Relaxed structures from a DFT study of these cases:
- phenylphosphonic acid adsorbed on amorphous Al2O3 with 7.2 OH per nm²
- the reaction PhPO3H2 → PC6H6O3* + H* (PhPO3H2 = phenylphosphonic acid) on amorphous Al2O3 with 7.2 OH per nm²
- the reaction OH* + PhPO3H2 → C6H6O3P* + H2O (PhPO3H2 = phenylphosphonic acid) on amorphous Al2O3 with 7.2 OH per nm²
- the reaction PhPO3H2 → C6H6O3P* + H* (by O-H scission; PhPO3H2 = phenylphosphonic acid) on amorphous Al2O3 with 7.2 OH per nm²

They can include metastable forms and reference structures, such as a clean host or a free molecule. Learned potentials proposed many of the starting structures, and made any amorphous part.

A slab (Al36C6H19O63P), relaxed in r2SCAN+rVV10 with the first 52 atoms held:
125
Lattice="10.3634 0 0 -0.0736 10.699 0 0 0 32.5" pbc="T T F"
H 0.559 4.656 6
H 9.607 0.713 6.198
H 5.632 10.403 6.731
O 0.467 5.129 6.828
O 9.748 10.666 6.761
H 9.216 6.821 7.071
O 5.081 10.394 7.52
H 5.85 3.325 7.611
H 1.074 0.032 7.696
O 8.667 6.339 7.703
O 9.895 2.857 7.856
O 7.309 9.059 7.923
O 7.394 1.112 8.008
O 5.21 2.731 8.013
O 2.407 3.369 8.13
Al 9.449 4.684 8.081
Al 1.776 5.05 8.104
O 2.843 6.349 8.106
Al 8.641 10.293 8.097
O 1.708 0.529 8.281
Al 1.059 2.227 8.485
Al 5.694 1.061 8.626
O 7.882 4.029 8.639
O 9.609 8.793 8.656
Al 8.473 2.212 8.85
Al 5.698 9.097 8.78
Al 8.071 7.672 8.858
O 3.776 9.044 9.201
Al 3.864 3.176 9.336
O 0.419 4.942 9.326
O 9.387 0.712 9.424
Al 3.141 7.388 9.432
O 4.031 1.361 9.509
O 6.329 7.542 9.528
Al 2.936 10.63 9.5
O 5.972 10.427 9.972
Al 6.879 4.149 10.114
O 0.801 2.328 10.245
O 5.134 4.168 10.174
Al 10.305 8.272 10.16
O 1.593 7.613 10.329
O 9.011 7.104 10.36
O 7.605 2.534 10.503
O 2.728 4.054 10.619
Al 0.226 0.58 10.739
O 4.096 6.629 10.674
Al 0.954 4.024 10.782
O 1.936 10.629 10.955
O 7.274 5.504 11.122
Al 5.875 6.843 11.183
O 9.971 9.604 11.252
Al 4.009 4.947 11.604
Al 5.926 10.094 11.643
Al 8.87 5.949 11.707
O 10.056 4.586 11.929
Al 8.025 1.797 12.07
Al 1.993 7.292 12.093
O 9.751 1.31 12.225
O 6.401 8.402 12.185
O 4.415 10.51 12.481
O 6.955 0.5 12.573
O 2.479 5.667 12.572
O 5.239 5.973 12.631
O 4.526 3.553 12.734
O 0.279 7.512 12.714
Al 2.572 10.4 12.691
Al 10.086 9.2 12.915
O 2.756 8.545 13.067
O 7.621 3.074 13.169
O 2.356 1.434 13.304
O 8.684 6.04 13.508
O 0.895 10.267 13.547
Al 0.456 1.265 13.703
Al 6.015 3.336 13.739
Al 3.525 2.594 13.825
Al 9.733 4.426 13.773
Al 7.046 8.418 13.875
Al 5.318 0.201 14.038
O 8.765 8.913 14.042
O 0.407 2.99 14.164
Al 2.334 5.364 14.323
Al 5.178 6.105 14.345
Al 10.037 7.026 14.441
O 5.092 1.894 14.48
H 1.302 3.295 14.556
O 0.616 5.528 14.56
O 6.523 9.887 14.745
O 2.721 3.762 14.814
O 6.039 4.658 14.915
O 3.541 6.587 14.879
O 6.54 7.086 14.895
Al 2.874 8.344 14.94
O 3.803 10.048 14.897
O 9.508 1.006 15.029
O 8.702 4.123 15.214
O 1.012 8.082 15.185
Al 8.143 10.459 15.371
Al 7.594 5.562 15.456
Al 8.807 2.48 15.828
O 8.992 6.823 15.943
H 3.798 10.144 15.865
O 7.418 1.351 16.078
H 0.848 8.409 16.078
H 6.511 1.544 16.325
H 8.711 7.694 16.331
O 3.066 8.613 16.698
O 8.587 9.385 16.689
H 9.752 5.992 17.208
O 7.455 5.064 17.271
H 3.117 7.858 17.283
O 9.034 3.003 17.538
H 8.395 9.637 17.592
P 8.615 4.408 18.018
O 9.868 5.357 17.968
C 8.17 4.236 19.733
H 6.729 5.825 19.655
H 9.518 2.603 20.094
C 7.216 5.091 20.285
C 8.789 3.273 20.531
C 6.887 4.984 21.629
C 8.459 3.174 21.875
H 6.141 5.644 22.055
C 7.51 4.029 22.424
H 8.939 2.426 22.495
H 7.25 3.946 23.473

A slab (Al36C6H19O63P), relaxed in r2SCAN+rVV10 with the first 52 atoms held:
125
Lattice="10.3634 0 0 -0.0736 10.699 0 0 0 32.5" pbc="T T F"
H 0.559 4.656 6
H 9.607 0.713 6.198
H 5.632 10.403 6.731
O 0.467 5.129 6.828
O 9.748 10.666 6.761
H 9.216 6.821 7.071
O 5.081 10.394 7.52
H 5.85 3.325 7.611
H 1.074 0.032 7.696
O 8.667 6.339 7.703
O 9.895 2.857 7.856
O 7.309 9.059 7.923
O 7.394 1.112 8.008
O 5.21 2.731 8.013
O 2.407 3.369 8.13
Al 9.449 4.684 8.081
Al 1.776 5.05 8.104
O 2.843 6.349 8.106
Al 8.641 10.293 8.097
O 1.708 0.529 8.281
Al 1.059 2.227 8.485
Al 5.694 1.061 8.626
O 7.882 4.029 8.639
O 9.609 8.793 8.656
Al 8.473 2.212 8.85
Al 5.698 9.097 8.78
Al 8.071 7.672 8.858
O 3.776 9.044 9.201
Al 3.864 3.176 9.336
O 0.419 4.942 9.326
O 9.387 0.712 9.424
Al 3.141 7.388 9.432
O 4.031 1.361 9.509
O 6.329 7.542 9.528
Al 2.936 10.63 9.5
O 5.972 10.427 9.972
Al 6.879 4.149 10.114
O 0.801 2.328 10.245
O 5.134 4.168 10.174
Al 10.305 8.272 10.16
O 1.593 7.613 10.329
O 9.011 7.104 10.36
O 7.605 2.534 10.503
O 2.728 4.054 10.619
Al 0.226 0.58 10.739
O 4.096 6.629 10.674
Al 0.954 4.024 10.782
O 1.936 10.629 10.955
O 7.274 5.504 11.122
Al 5.875 6.843 11.183
O 9.971 9.604 11.252
Al 4.009 4.947 11.604
Al 5.927 10.094 11.643
Al 8.87 5.949 11.707
O 10.056 4.585 11.93
Al 8.025 1.796 12.07
Al 1.993 7.292 12.093
O 9.752 1.311 12.224
O 6.4 8.402 12.185
O 4.416 10.511 12.483
O 6.959 0.497 12.571
O 2.478 5.667 12.572
O 5.239 5.973 12.631
O 4.525 3.552 12.734
O 0.28 7.512 12.715
Al 2.571 10.399 12.69
Al 10.085 9.199 12.915
O 2.757 8.545 13.068
O 7.619 3.071 13.17
O 2.355 1.433 13.305
O 8.684 6.041 13.507
O 0.895 10.266 13.546
Al 0.456 1.264 13.702
Al 6.014 3.334 13.739
Al 3.523 2.594 13.826
Al 9.735 4.428 13.773
Al 7.045 8.417 13.875
Al 5.314 0.198 14.041
O 8.765 8.911 14.043
O 0.403 2.989 14.172
Al 2.333 5.364 14.323
Al 5.177 6.104 14.344
Al 10.036 7.028 14.442
O 5.09 1.893 14.48
H 1.3 3.294 14.561
O 0.616 5.529 14.561
O 6.522 9.886 14.744
O 2.718 3.761 14.814
O 6.037 4.657 14.915
O 3.54 6.586 14.879
O 6.539 7.085 14.896
Al 2.873 8.343 14.941
O 3.802 10.047 14.9
O 9.509 1.001 15.026
O 8.7 4.125 15.211
O 1.011 8.083 15.186
Al 8.142 10.458 15.37
Al 7.593 5.561 15.457
Al 8.811 2.48 15.82
O 8.99 6.821 15.945
H 3.799 10.139 15.869
O 7.42 1.353 16.075
H 0.847 8.411 16.079
H 6.512 1.549 16.314
H 8.708 7.692 16.332
O 3.065 8.61 16.699
O 8.583 9.385 16.689
H 9.748 5.993 17.218
O 7.453 5.056 17.271
H 3.111 7.855 17.283
O 9.045 3.001 17.529
H 8.384 9.635 17.592
P 8.615 4.401 18.017
O 9.862 5.359 17.978
H 6.672 5.752 19.647
C 8.161 4.208 19.727
H 9.556 2.613 20.089
C 7.175 5.028 20.276
C 8.801 3.257 20.524
C 6.834 4.898 21.616
C 8.459 3.136 21.864
H 6.062 5.528 22.038
C 7.476 3.954 22.409
H 8.955 2.397 22.481
H 7.206 3.853 23.453
